Relaxed structures: amorphous SiO2/HfO2 with an oxide layer of 75% Cs and 25% La

Each slab has the added oxide between SiO2 below and HfO2 above. Learned potentials melted, quenched and relaxed it. DFT then relaxed only its middle, for up to 12 steps.

A slab (Cs6Hf24La2O102Si24), relaxed in r2SCAN:
158
Lattice="10.5 0 0 0 10.5 0 0 0 30" pbc="T T F"
O 0.461 9.756 5.051
O 0.655 1.933 5.156
O 9.621 7.134 5.246
O 3.019 0.403 5.484
O 9.746 4.379 5.55
Si 1.363 0.512 5.66
Si 9.87 8.713 5.745
O 8.379 9.39 5.734
Si 10.28 2.947 6.141
Si 9.252 5.818 6.194
O 5.738 10.232 6.163
Si 4.124 10.233 6.541
O 7.651 5.815 6.599
O 3.642 8.702 6.602
O 8.962 2.128 6.679
O 4.944 6.432 6.677
Si 7.14 9.61 6.791
O 2.16 6.698 7.14
O 0.056 8.493 7.197
O 1.25 0.537 7.277
Si 3.674 7.267 7.312
Si 6.43 6.566 7.392
O 0.745 3.134 7.457
O 6.796 8.162 7.455
O 10.139 5.967 7.55
Si 0.728 7.141 7.793
O 7.773 0.113 7.905
O 4.055 0.388 8.035
Si 8.644 1.46 8.131
Si 0.999 1.764 8.313
O 10.077 1.283 8.925
O 6.143 5.999 8.914
O 3.961 7.389 8.908
O 2.259 1.921 9.263
O 1.028 7.364 9.331
O 7.911 2.271 9.365
Si 3.509 0.897 9.492
Si 4.829 6.419 9.898
O 4.641 1.71 10.312
O 2.936 10.201 10.419
O 4.143 5.243 10.636
Cs 8.18 5.343 10.761
Si 8.135 1.798 10.938
Si 0.697 7.469 10.874
O 5.55 7.5 10.933
O 8.387 0.187 11.045
O 9.743 8.238 10.968
O 0.608 5.955 11.441
O 0.491 10.482 11.468
Si 9.572 9.736 11.645
O 6.811 2.389 11.653
O 1.792 8.258 11.739
Si 2.023 9.899 11.736
Si 5.227 2.03 11.787
O 9.306 2.558 11.772
O 1.321 3.239 11.795
Si 1.262 4.776 12.341
Si 5.646 7.413 12.522
O 5.224 0.663 12.639
O 4.542 3.274 12.559
Si 0.065 2.772 12.809
O 7.234 7.599 12.925
O 2.625 5.251 13.035
O 5.261 5.928 13.049
O 2.555 10.367 13.127
Si 4.17 4.709 13.248
O 9.223 9.393 13.195
O 4.818 8.565 13.305
O 0.002 4.394 13.386
Si 5.24 10.075 13.837
Si 7.954 8.685 13.931
O 0.255 1.799 14.02
O 6.851 9.842 14.255
O 4.295 4.465 14.834
Cs 7.435 5.039 14.838
O 4.497 0.061 15.14
Cs 1.016 7.245 15.155
O 8.472 7.891 15.217
La 2.217 0.797 15.267
Cs 6.752 1.64 16.425
O 2.896 2.505 16.503
Cs 4.276 7.987 16.715
Hf 3.848 4.152 16.808
Cs 10.38 3.502 16.96
O 5.822 4.728 17.183
O 2.428 5.407 17.247
O 2.208 10.089 17.264
La 8.192 8.536 17.476
O 9.399 10.451 17.564
O 6.314 9.669 17.864
O 4.01 3.981 18.909
O 7.313 6.782 18.919
Hf 2.439 0.26 19.046
O 0.996 7.01 18.966
O 4.248 1.351 19.089
O 0.797 1.615 19.067
Hf 6.07 5.102 19.12
O 7.766 3.893 19.206
O 4.314 6.499 19.232
Hf 2.32 5.462 19.346
Hf 9.672 0.33 19.429
O 7.631 1.008 19.438
O 0.646 4.325 19.481
Hf 5.738 0.005 19.558
O 3.84 9.375 19.703
O 9.025 8.911 19.895
O 0.926 9.754 20.08
Hf 4.147 2.798 20.65
Hf 0.534 7.864 20.605
Hf 7.528 2.621 20.669
Hf 0.924 2.849 20.731
Hf 7.691 7.583 20.734
Hf 4.367 7.755 20.735
O 5.845 3.873 20.795
O 6.154 8.974 20.756
O 2.598 4.08 21.012
O 2.483 1.472 21.13
O 9.515 1.812 21.086
O 2.423 6.924 21.127
O 5.851 1.383 21.212
O 6 6.498 21.238
O 9.459 6.689 21.246
O 0.713 2.639 22.859
O 4.21 2.641 22.856
O 7.711 2.642 22.857
O 0.715 7.892 22.853
O 4.213 7.891 22.854
O 7.715 7.892 22.853
O 4.212 0.114 23.049
O 0.712 0.113 23.053
O 7.714 0.116 23.051
O 0.709 5.364 23.053
O 4.213 5.364 23.052
O 7.71 5.364 23.051
Hf 2.462 1.228 23.341
Hf 5.963 1.228 23.338
Hf 9.464 1.229 23.342
Hf 2.461 6.478 23.337
Hf 5.962 6.479 23.338
Hf 9.46 6.478 23.339
Hf 0.711 3.892 24.443
Hf 4.211 3.891 24.441
Hf 7.709 3.892 24.441
Hf 0.712 9.139 24.44
Hf 4.212 9.142 24.439
Hf 7.713 9.142 24.439
O 2.462 2.596 24.814
O 5.961 2.595 24.811
O 9.463 2.597 24.814
O 2.461 7.846 24.808
O 5.964 7.848 24.809
O 9.462 7.847 24.81
O 2.461 5.037 24.864
O 5.961 5.038 24.866
O 9.458 5.037 24.867
O 2.463 10.287 24.866
O 5.961 10.288 24.863
O 9.461 10.288 24.868

A slab (Cs6Hf24La2O102Si24), relaxed in r2SCAN:
158
Lattice="10.5 0 0 0 10.5 0 0 0 30" pbc="T T F"
O 3.448 8.718 5.066
O 0.634 7.739 5.221
O 6.03 9.548 5.196
O 8.596 8.468 5.554
O 4.009 0.845 5.662
O 7.993 0.663 5.827
Si 2.166 7.961 5.792
Si 4.506 9.771 5.777
O 9.42 3.087 5.946
O 9.349 5.873 6.037
O 2.666 6.396 6.018
Si 7.485 9.611 5.968
O 3.148 3.468 6.13
Si 9.773 7.464 6.11
O 10.472 0.589 6.212
Si 9.185 1.55 6.505
Si 3.411 1.947 6.725
Si 2.521 4.906 6.726
Si 9.834 4.478 6.751
O 0.948 4.583 6.9
O 1.863 9.152 6.906
Si 1.078 0.036 7.267
O 2.069 1.305 7.383
O 4.611 9.432 7.375
O 7.209 9.273 7.531
O 10.144 7.732 7.687
O 4.399 2.02 8.022
O 8.902 1.745 8.106
O 3.348 5.159 8.083
O 9.188 4.302 8.24
Si 5.838 8.989 8.329
O 0.243 10.16 8.607
O 5.655 7.423 8.718
Si 10.09 8.716 9.036
Si 9.253 2.954 9.114
Si 4.526 2.13 9.609
O 0.277 2.879 9.632
Si 3.151 5.388 9.668
O 5.632 9.86 9.684
O 2.18 6.625 9.772
O 8.766 9.241 9.828
O 5.667 3.186 9.94
Si 5.843 6.642 10.136
O 7 5.508 10.162
O 8.209 3.131 10.318
O 0.277 7.957 10.264
O 2.499 4.072 10.423
O 4.523 5.748 10.432
O 3.672 1.443 10.662
Si 6.892 3.974 10.702
Si 0.905 3.803 10.801
O 0.239 5.278 10.905
Si 1.067 6.734 10.984
Si 5.999 9.447 11.225
O 6.052 7.804 11.253
O 9.685 0.831 11.405
Si 8.887 9.871 11.375
O 7.322 10.253 11.588
Cs 2.001 9.883 12.073
O 0.674 2.933 12.161
O 6.681 3.981 12.297
O 1.683 6.98 12.392
O 4.98 9.954 12.372
O 9.398 8.966 12.556
Si 10.06 1.788 12.701
O 8.739 2.615 13.181
O 6.225 1.672 13.276
Cs 3.467 2.886 13.371
Si 7.192 2.957 13.499
Si 5.65 0.194 13.717
O 0.161 0.962 13.909
Cs 4.052 7.338 14.323
Cs 10.39 5.448 14.445
O 6.749 9.76 14.405
O 4.52 0.364 14.831
O 6.981 3.649 14.914
La 9.151 9.668 14.864
O 10.248 8.088 15.902
O 8.256 5.614 16.222
Si 7.597 4.173 16.43
Hf 5.825 10.102 16.484
O 5.57 8.103 16.605
O 7.913 10.343 16.724
Cs 1.501 0.926 16.889
O 2.71 7.699 16.92
O 8.558 2.975 16.976
Cs 3.573 4.351 16.956
O 1.085 5.504 17.197
O 5.962 1.394 17.414
O 6.319 4.465 17.4
Hf 0.775 7.528 17.472
O 4 10.24 17.553
La 7.342 7.024 17.996
Hf 7.875 1.407 18.148
Hf 4.099 8.289 18.186
O 0.807 9.245 18.553
O 5.978 9.456 18.755
O 5.003 6.462 18.885
O 10.052 6.567 18.896
O 1.202 2.906 19
Hf 0.848 4.865 19.127
Hf 4.834 1.03 19.212
O 4.044 2.829 19.437
O 6.799 2.438 19.477
Hf 6.122 4.227 19.474
O 8.328 0.228 19.624
O 7.737 5.321 19.716
O 2.552 5.361 19.844
O 2.96 0.514 19.942
O 3.009 8.185 19.921
O 8.037 7.936 20.064
Hf 1.423 9.521 20.416
Hf 2.203 2.261 20.548
Hf 6.984 9.57 20.555
Hf 4.048 6.497 20.737
Hf 9.19 6.461 20.756
O 10.427 4.778 20.935
O 5.622 0.619 20.961
O 0.737 0.928 20.999
O 5.148 4.781 21.077
O 0.21 8.005 21.082
O 5.46 7.986 21.105
O 1.762 2.777 22.67
O 7.011 2.767 22.671
O 1.764 6.265 22.665
O 7.013 6.269 22.668
O 1.764 9.768 22.669
O 7.014 9.763 22.671
O 4.486 2.766 22.864
O 9.735 2.771 22.862
O 4.488 6.266 22.861
O 9.738 6.269 22.858
O 4.488 9.765 22.861
O 9.739 9.772 22.864
Hf 0.355 8.018 23.149
Hf 0.352 1.022 23.154
Hf 5.603 1.016 23.155
Hf 0.355 4.52 23.152
Hf 5.603 4.518 23.154
Hf 5.606 8.016 23.154
Hf 3.019 6.266 24.25
Hf 3.018 2.768 24.253
Hf 8.268 2.768 24.254
Hf 8.271 6.267 24.252
Hf 3.019 9.765 24.252
Hf 8.27 9.766 24.253
O 1.726 1.024 24.623
O 6.975 1.017 24.624
O 1.727 4.524 24.627
O 6.978 4.521 24.624
O 1.728 8.017 24.621
O 6.978 8.018 24.628
O 4.165 1.014 24.677
O 9.416 1.019 24.68
O 4.168 4.516 24.678
O 9.419 4.519 24.677
O 4.168 8.016 24.678
O 9.419 8.017 24.674

A slab (Cs6Hf24La2O102Si24), relaxed in r2SCAN:
158
Lattice="10.5 0 0 0 10.5 0 0 0 30" pbc="T T F"
O 0.962 0.732 5.147
O 6.463 9.793 5.094
O 8.982 10.395 5.154
O 8.366 7.775 5.332
O 3.79 0.089 5.375
O 9.45 2.54 5.395
O 7.145 3.904 5.475
O 9.337 5.275 5.705
Si 7.912 9.303 5.673
Si 9.97 1.032 5.755
O 4.889 5.607 5.778
O 4.597 8.189 5.822
Si 5.062 9.721 5.932
Si 2.286 0.317 6.011
O 4.737 3.018 6.018
Si 8.681 3.822 6.042
Si 5.747 4.28 6.209
Si 9.066 6.73 6.386
Si 4.341 6.861 6.683
O 0.046 7.358 6.716
O 1.889 9.407 6.723
O 2.49 1.681 6.885
O 2.732 6.909 7.028
Si 3.699 2.698 7.207
Si 1.471 7.931 7.28
O 7.829 9.237 7.306
O 9.979 0.842 7.371
O 5.452 10.163 7.471
O 8.011 6.479 7.646
O 8.748 3.639 7.662
O 3.157 4.156 7.748
O 6.177 4.528 7.76
O 5.326 6.929 7.992
O 4.516 2.015 8.426
O 0.675 4.201 8.386
Si 6.609 5.971 8.367
Si 6.807 9.943 8.361
O 7.771 0.653 8.902
Si 9.407 0.755 8.893
Si 9.731 3.691 8.928
O 1.256 8.13 8.874
Si 2.148 4.065 9.014
O 9.773 2.192 9.591
O 6.208 9.237 9.659
O 10.045 9.985 9.723
O 2.408 2.623 9.772
Si 3.925 1.973 9.919
O 9.228 4.804 9.972
O 6.671 6.073 9.984
O 2.348 5.254 10.072
Si 0.401 8.638 10.141
O 3.981 0.402 10.278
O 9.97 7.379 10.631
O 3.902 8.377 10.581
Si 4.943 9.629 10.598
O 4.729 2.852 10.973
Si 9.591 5.866 11.153
O 1.449 9.013 11.357
Si 6.617 6.101 11.634
Si 2.035 5.297 11.67
Si 2.838 8.236 11.806
O 0.403 5.186 11.897
O 8.226 5.957 12.04
O 5.616 9.921 12.037
O 5.705 4.88 12.161
O 2.42 6.75 12.183
Si 4.604 3.68 12.409
O 3.003 4.243 12.41
O 6.004 7.413 12.362
Cs 7.559 1.653 13.093
O 3.66 8.724 13.116
Si 5.365 8.733 13.17
Cs 2.17 1.269 13.259
O 4.86 2.766 13.638
O 5.901 9.072 14.583
O 2.987 0.895 15.679
O 7.421 1.547 15.782
La 5.096 0.662 16.096
Cs 2.671 7.584 16.733
Cs 0.531 0.074 16.826
Cs 2.345 3.683 17.037
Cs 7.431 7.852 17.018
La 7.871 2.763 17.516
O 0.179 6.171 17.564
O 4.936 9.333 17.581
O 10.359 2.506 17.8
O 5.56 2.189 17.927
O 6.557 4.781 19.249
O 8.445 1.292 19.308
Hf 10.214 5.783 19.333
O 3.52 0.71 19.486
O 8.983 4.113 19.487
O 3.789 7.274 19.452
O 9.024 7.636 19.512
Hf 4.592 9.302 19.462
O 2.079 9.087 19.562
O 3.978 4.022 19.696
O 0.378 0.414 19.821
Hf 4.946 2.113 19.793
Hf 10.28 2.429 19.766
O 1.082 4.32 19.822
O 6.16 7.838 19.946
Hf 5.107 5.847 20.085
O 5.981 0.167 20.192
Hf 0.027 8.986 20.234
O 0.816 7.009 20.527
Hf 7.664 0.828 21.043
Hf 7.656 4.222 21.044
Hf 2.205 0.428 21.069
O 6.476 2.547 21.064
Hf 2.539 3.893 21.142
Hf 7.73 7.49 21.112
Hf 2.548 7.689 21.125
O 1.304 2.257 21.189
O 8.716 9.395 21.438
O 8.961 5.858 21.512
O 3.747 2.27 21.604
O 8.994 2.443 21.575
O 3.524 5.816 21.578
O 6.393 5.827 21.599
O 3.764 9.35 21.556
O 1.087 9.299 21.847
O 2.539 0.61 23.24
O 7.792 0.616 23.226
O 2.54 4.099 23.247
O 7.792 4.112 23.226
O 2.542 7.598 23.24
O 7.795 7.609 23.224
O 5.063 0.612 23.424
O 10.317 0.612 23.436
O 5.065 4.11 23.43
O 10.318 4.11 23.439
O 5.066 7.608 23.42
O 10.321 7.612 23.431
Hf 3.945 2.36 23.726
Hf 9.202 2.362 23.718
Hf 3.948 5.858 23.725
Hf 9.203 5.862 23.714
Hf 3.949 9.358 23.717
Hf 9.204 9.362 23.715
Hf 1.285 0.608 24.827
Hf 6.533 0.612 24.809
Hf 1.283 4.107 24.831
Hf 6.537 4.112 24.811
Hf 1.285 7.607 24.825
Hf 6.536 7.611 24.806
O 2.576 2.352 25.204
O 5.385 2.361 25.245
O 7.824 2.365 25.183
O 2.575 5.856 25.199
O 5.385 5.865 25.245
O 7.824 5.865 25.178
O 2.576 9.353 25.188
O 5.385 9.362 25.239
O 7.824 9.362 25.176
O 0.133 2.359 25.255
O 0.132 5.862 25.251
O 0.134 9.359 25.252

A slab (Cs6Hf24La2O102Si24), relaxed in r2SCAN:
158
Lattice="10.5 0 0 0 10.5 0 0 0 30" pbc="T T F"
O 3.967 4.629 5.009
O 3.258 1.998 5.245
O 1.226 3.705 5.301
O 4.621 7.228 5.342
Si 2.859 3.557 5.604
O 6.643 5.344 5.672
Si 5.016 5.669 5.756
O 6.356 9.007 6.007
O 9.648 1.973 6.073
O 9.304 4.615 6.052
O 8.404 7.239 6.11
O 3.869 9.921 6.061
O 8.76 9.915 6.234
Si 10.417 3.417 6.283
Si 4.815 8.59 6.276
Si 8.084 5.656 6.437
Si 3.644 0.997 6.491
Si 7.81 8.662 6.639
Si 8.967 0.831 7.021
O 5.014 1.647 7.08
O 2.965 3.715 7.216
O 4.716 5.544 7.334
O 2.458 1.23 7.633
O 7.546 1.38 7.58
O 0.539 3.223 7.802
O 4.599 8.04 7.805
O 2.336 6.853 7.989
O 8.011 5.58 8.066
Si 6.07 1.26 8.227
Si 2.073 2.758 8.168
Si 3.93 6.607 8.232
O 9.85 0.458 8.316
O 7.625 8.585 8.272
O 5.637 10.237 8.595
O 10.43 6.488 8.79
O 0.984 8.976 8.881
Si 1.22 7.386 9.025
Si 9.052 5.75 9.297
Si 6.639 9.23 9.377
Si 10.482 10.058 9.497
O 5.946 2.037 9.634
O 2.513 2.961 9.681
O 4.096 6.296 9.803
O 9.381 4.323 9.955
O 6.088 8.042 10.312
O 8.287 6.623 10.402
O 9.529 9.086 10.387
O 1.774 7.267 10.532
O 7.337 10.261 10.462
O 0.651 0.503 10.646
Si 3.09 3.527 11.099
O 4.701 3.605 11.142
Si 3.095 6.46 11.095
Cs 3.533 10.075 11.063
Si 5.988 2.608 11.179
Si 7.065 7.13 11.317
O 7.416 3.298 11.407
O 2.511 4.987 11.416
Si 8.987 3.831 11.478
Si 8.43 9.606 11.462
O 9.905 2.503 11.733
Si 10.484 1.072 12.053
O 2.518 2.524 12.18
O 6.284 6.179 12.264
O 7.819 8.335 12.252
O 5.714 1.599 12.443
O 3.532 7.264 12.369
O 9.194 0.107 12.463
O 9.232 4.89 12.593
Cs 0.196 7.061 13.023
O 1.001 0.913 13.293
Si 2.253 1.993 13.707
O 5.481 9.797 13.71
Si 5.189 0.861 13.882
O 3.566 1.043 13.937
La 5.249 7.478 13.975
Cs 7.455 3.938 14.547
O 1.842 2.947 14.859
O 5.909 1.478 15.209
Cs 7.908 9.634 15.409
O 6.485 6.404 15.526
O 3.857 7.483 15.917
Cs 0.722 0.797 16.568
Cs 1.146 6.199 16.552
O 5.205 3.753 16.784
O 3.963 0.406 16.896
Hf 5.287 1.895 17.203
Hf 3.897 8.971 17.176
La 5.473 5.897 17.346
O 9.444 8.549 17.286
O 5.846 8.776 17.637
O 1.992 8.925 17.709
O 6.81 1.652 18.507
O 3.299 5.271 18.723
O 3.925 2.27 18.999
O 0.822 2.48 19.021
O 7.465 7.109 19.138
Hf 9.21 8.4 19.107
O 3.955 7.941 19.225
O 0.416 7.152 19.265
Hf 2.444 3.551 19.409
Hf 1.832 8.735 19.63
Hf 6.063 8.675 19.581
O 7.801 9.76 19.816
O 0.07 9.885 19.753
O 5.616 5.185 20.204
Hf 7.262 1.169 20.373
O 5.428 10.375 20.372
O 2.42 10.46 20.438
O 9.082 4.86 20.501
Hf 3.853 6.225 20.524
Hf 0.522 1.186 20.561
Hf 4.027 1.19 20.728
O 2.027 4.952 20.827
Hf 0.198 5.936 20.834
Hf 7.396 5.923 20.771
O 9.143 1.81 20.975
O 5.734 2.274 21.211
O 2.258 2.372 21.17
O 9.157 7.377 21.213
O 2.212 7.489 21.201
O 5.696 7.48 21.202
O 0.427 1.038 22.815
O 3.932 1.038 22.82
O 7.428 1.04 22.818
O 0.43 6.287 22.816
O 3.931 6.288 22.818
O 7.425 6.289 22.82
O 0.431 3.563 23.011
O 3.932 3.565 23.011
O 7.426 3.566 23.012
O 0.429 8.815 23.01
O 3.932 8.815 23.011
O 7.427 8.817 23.01
Hf 2.181 2.449 23.298
Hf 5.679 2.448 23.302
Hf 9.178 2.45 23.3
Hf 2.18 7.701 23.297
Hf 5.68 7.698 23.301
Hf 9.178 7.701 23.299
Hf 0.431 5.035 24.399
Hf 3.931 5.035 24.402
Hf 7.428 5.034 24.404
Hf 0.43 10.288 24.4
Hf 3.932 10.284 24.402
Hf 7.43 10.286 24.402
O 2.176 1.081 24.772
O 5.683 1.079 24.778
O 9.182 1.079 24.775
O 2.183 3.887 24.826
O 5.678 3.885 24.833
O 9.179 3.885 24.826
O 2.177 6.329 24.769
O 5.679 6.328 24.776
O 9.181 6.326 24.77
O 2.182 9.139 24.823
O 5.68 9.136 24.829
O 9.179 9.137 24.826

A slab (Cs6Hf24La2O102Si24), relaxed in r2SCAN:
158
Lattice="10.5 0 0 0 10.5 0 0 0 30" pbc="T T F"
O 2.502 4.258 5.031
O 5.231 5.897 5.253
O 10.445 3.09 5.449
Si 3.899 4.96 5.681
O 7.493 2.953 5.875
O 7.966 6.501 5.91
Si 1.437 3.488 6.044
O 4.702 3.563 6.008
Si 9.06 3.06 6.39
Si 6.396 6.218 6.397
O 0.376 6.528 6.423
O 2.119 2.193 6.708
O 3.147 6.063 6.653
Si 6.14 3.351 6.757
Si 9.309 6.097 6.793
O 9.16 4.525 7.034
O 6.425 4.864 7.334
Si 1.668 5.991 7.343
O 5.918 7.503 7.253
O 9.197 1.808 7.423
O 1.319 4.409 7.404
O 5.834 2.175 7.827
O 5.696 10.062 7.991
O 3.481 0.656 8.073
O 9.209 6.753 8.241
Si 2.323 1.757 8.261
Si 6.169 8.598 8.412
Si 5.029 0.92 8.491
O 7.749 8.847 8.604
O 0.029 9.024 8.551
O 0.892 1.212 8.782
O 1.892 6.64 8.823
Si 9.854 1.72 8.906
Si 9.16 8.18 8.913
O 2.966 2.782 9.333
O 9.282 0.377 9.706
O 9.171 2.832 9.825
O 5.474 8.241 9.796
O 5.535 1.091 10.03
Si 10.366 9.686 10.06
Cs 6.693 5.504 10.381
Si 2.236 6.309 10.402
O 9.382 8.423 10.537
O 2.194 4.726 10.703
O 3.665 6.886 10.8
Si 2.675 3.199 10.886
O 1.023 10.173 11.01
La 7.529 1.426 11.086
Si 4.739 8.047 11.261
O 1.451 2.306 11.435
O 1.15 6.95 11.433
O 3.889 9.396 11.73
O 3.973 3.066 11.838
Si 0.848 0.938 12.108
O 6.623 3.267 12.116
Cs 9.705 4.407 12.324
O 5.772 7.555 12.312
O 9.812 1.079 12.494
Si 5.237 2.974 12.87
O 2.013 0.411 13.138
Si 1.322 7.036 13.068
Si 3.06 9.661 13.096
O 2.28 8.289 13.445
O 5.487 1.442 13.509
O 1.981 5.641 13.59
O 10.399 7.271 13.775
O 4.943 3.941 14.14
Cs 7.507 8.838 14.106
O 4.021 9.987 14.387
O 0.78 3.364 14.481
O 8.557 5.708 14.801
Si 4.839 0.804 14.908
Si 1.512 4.671 14.901
Si 9.829 6.606 15.229
Cs 8.249 2.581 15.352
O 3.858 1.979 15.459
Si 4.29 3.563 15.609
O 2.901 4.388 15.788
O 0.657 5.768 15.752
Cs 3.579 7.229 15.947
O 5.871 0.42 16.061
Cs 1.156 0.963 16.167
O 9.31 7.71 16.255
O 5.399 3.855 16.733
O 5.993 8.182 16.838
La 7.355 6.136 16.869
O 8.741 4.387 17.343
Hf 5.884 9.8 17.811
O 3.824 10.085 18.401
O 7.81 10.206 18.351
O 0.549 10.121 18.649
O 3.86 2.284 18.708
O 7.502 2.416 18.746
O 3.524 7.432 18.675
O 7.901 7.482 18.694
O 0.568 2.346 18.763
Hf 5.66 3.419 18.835
O 0.685 4.827 18.793
O 0.554 7.63 18.828
Hf 9.425 3.673 18.988
Hf 9.362 8.874 19.011
O 4.101 4.738 19.155
O 6.683 5.089 19.18
Hf 2.222 8.889 19.163
Hf 2.298 3.701 19.323
O 5.812 10.433 19.959
Hf 4.018 0.927 20.2
Hf 7.573 0.998 20.187
Hf 0.489 0.981 20.275
Hf 0.499 6.236 20.293
Hf 3.908 6.399 20.29
Hf 7.552 6.446 20.337
O 9.203 5.145 20.36
O 9.252 10.313 20.468
O 2.294 10.362 20.553
O 9.274 2.327 20.721
O 5.681 2.414 20.688
O 2.221 5.143 20.723
O 2.235 2.36 20.795
O 5.718 7.304 20.771
O 2.22 7.668 20.831
O 9.303 7.683 20.779
O 0.494 1.183 22.429
O 3.992 1.183 22.43
O 7.494 1.185 22.428
O 0.495 6.433 22.431
O 3.993 6.433 22.432
O 7.497 6.434 22.431
O 0.5 3.71 22.626
O 3.999 3.709 22.625
O 7.499 3.711 22.623
O 0.498 8.959 22.625
O 3.998 8.958 22.625
O 7.498 8.96 22.622
Hf 2.248 2.594 22.915
Hf 5.749 2.596 22.913
Hf 9.249 2.596 22.913
Hf 2.248 7.845 22.917
Hf 5.748 7.846 22.914
Hf 9.248 7.846 22.915
Hf 0.5 5.181 24.016
Hf 4 5.179 24.016
Hf 7.5 5.181 24.015
Hf 0.498 10.431 24.013
Hf 3.999 10.432 24.014
Hf 7.499 10.432 24.012
O 2.245 1.224 24.388
O 5.746 1.226 24.384
O 9.246 1.226 24.385
O 2.251 4.033 24.44
O 5.751 4.034 24.439
O 9.25 4.034 24.439
O 2.245 6.474 24.391
O 5.746 6.475 24.387
O 9.248 6.475 24.389
O 2.249 9.283 24.439
O 5.75 9.284 24.438
O 9.248 9.284 24.439

A slab (Cs6Hf24La2O102Si24), relaxed in r2SCAN:
158
Lattice="10.5 0 0 0 10.5 0 0 0 30" pbc="T T F"
O 4.016 4.548 5.242
O 9.2 5.596 5.313
O 5.059 8.904 5.322
O 6.581 5.103 5.447
O 1.372 5.433 5.361
O 3.246 7.139 5.421
O 7.426 7.683 5.487
O 5.934 2.507 5.605
O 7.062 10.428 5.559
O 8.515 2.015 5.708
O 2.529 9.743 5.7
Si 2.9 5.617 5.829
O 0.161 3.307 5.881
Si 5.436 4.038 5.913
Si 7.759 6.128 5.896
O 0.315 0.647 6.011
Si 0.003 4.905 6.035
Si 3.629 8.592 5.993
Si 6.535 8.962 5.988
Si 7.073 1.446 6.139
Si 9.963 1.967 6.411
Si 1.467 10.311 6.784
O 5.168 4.098 7.528
O 2.956 5.472 7.454
O 7.894 6.068 7.507
O 0.84 8.974 7.503
O 10.377 5.223 7.633
O 3.792 8.636 7.629
O 6.391 8.9 7.627
O 7.075 1.338 7.757
O 2.117 0.875 7.858
O 9.82 1.981 8.031
O 5.305 6.587 7.988
O 4.625 1.343 8.337
Si 4.356 5.309 8.252
Si 5.158 8.145 8.37
Si 9.157 5.873 8.486
Si 10.438 8.738 8.842
O 9.35 9.941 8.836
Si 6.086 1.619 8.987
O 9.639 7.321 8.997
Si 3.161 1.216 9.084
Si 9.861 0.938 9.317
O 6.532 3.075 9.636
O 8.707 4.875 9.699
O 4.058 5.327 9.823
O 5.097 8.314 9.948
O 0.739 0.708 10.094
O 3.142 2.538 10.069
O 3.102 10.455 10.098
O 6.096 0.538 10.193
O 0.827 8.699 10.183
O 8.708 1.433 10.343
Si 7.471 4.109 10.463
O 6.521 5.345 10.943
Si 1.759 9.884 10.9
Si 4.913 5.405 11.204
Si 4.381 8.361 11.417
Cs 1.206 5.778 11.611
O 2.821 8.589 11.556
Si 3.417 2.754 11.715
Si 5.686 0.529 11.759
O 8.05 3.379 11.811
Si 8.416 1.768 11.895
Cs 8.197 8.049 11.9
O 4.437 4.091 11.971
O 4.665 6.818 11.983
O 4.502 1.546 12.154
O 5.308 9.491 12.195
O 1.312 10.361 12.389
O 7.1 0.972 12.475
O 2.159 3 12.586
O 9.674 1.475 12.814
Si 0.244 0.376 13.483
O 9.794 9.604 13.925
O 10.234 6.602 14.002
Cs 6.144 3.684 14.525
O 0.812 0.975 14.825
Cs 10.43 3.834 14.76
Hf 9.978 8.037 15.191
Cs 3.448 0.581 15.97
O 7.975 2.196 15.978
Cs 2.964 6.165 16.134
O 8.265 8.313 16.126
La 9.411 0.63 16.396
O 7.397 5.479 16.363
O 0.836 8.289 16.586
Hf 7.088 7.13 17.241
O 5.152 7.549 17.269
O 0.05 2.355 17.372
La 7.799 3.456 17.88
O 5.821 1.97 18.328
O 9.976 10.076 18.409
O 5.741 4.636 18.528
O 2.762 9.834 18.506
O 2.727 2.01 18.57
O 2.696 4.516 18.582
O 9.87 4.575 18.561
Hf 0.959 8.686 18.635
O 5.999 9.689 18.639
Hf 0.977 3.228 18.841
O 2.527 7.309 18.855
Hf 4.364 8.553 18.929
Hf 4.381 3.107 19.058
O 7.654 6.679 19.141
O 8.13 1.648 19.527
O 10.395 7.359 19.574
Hf 6.286 0.6 19.957
Hf 9.543 5.726 20.108
Hf 2.777 5.805 20.135
Hf 9.573 0.45 20.177
Hf 2.662 0.623 20.155
O 0.743 1.814 20.224
Hf 6.173 5.683 20.156
O 4.635 6.993 20.19
O 4.459 1.738 20.492
O 7.854 4.572 20.646
O 0.951 4.758 20.583
O 1.01 9.744 20.565
O 4.282 9.736 20.634
O 4.357 4.489 20.66
O 7.91 9.882 20.694
O 2.653 0.474 22.289
O 6.155 0.473 22.287
O 9.652 0.474 22.292
O 2.654 5.722 22.277
O 6.156 5.723 22.277
O 9.654 5.722 22.276
O 2.654 3.193 22.476
O 6.151 3.194 22.477
O 9.652 3.195 22.478
O 2.654 8.448 22.481
O 6.152 8.447 22.48
O 9.654 8.447 22.482
Hf 0.904 4.308 22.758
Hf 4.403 4.307 22.761
Hf 7.902 4.309 22.759
Hf 0.904 9.562 22.774
Hf 4.404 9.56 22.771
Hf 7.903 9.561 22.772
Hf 2.653 1.725 23.871
Hf 6.153 1.722 23.87
Hf 9.652 1.726 23.872
Hf 2.653 6.97 23.863
Hf 6.152 6.97 23.863
Hf 9.652 6.968 23.863
O 0.904 0.428 24.248
O 4.407 0.426 24.245
O 7.901 0.427 24.248
O 0.903 5.674 24.233
O 4.404 5.673 24.234
O 7.906 5.675 24.233
O 0.903 2.87 24.288
O 4.401 2.868 24.291
O 7.901 2.87 24.289
O 0.903 8.114 24.292
O 4.402 8.114 24.293
O 7.901 8.115 24.292
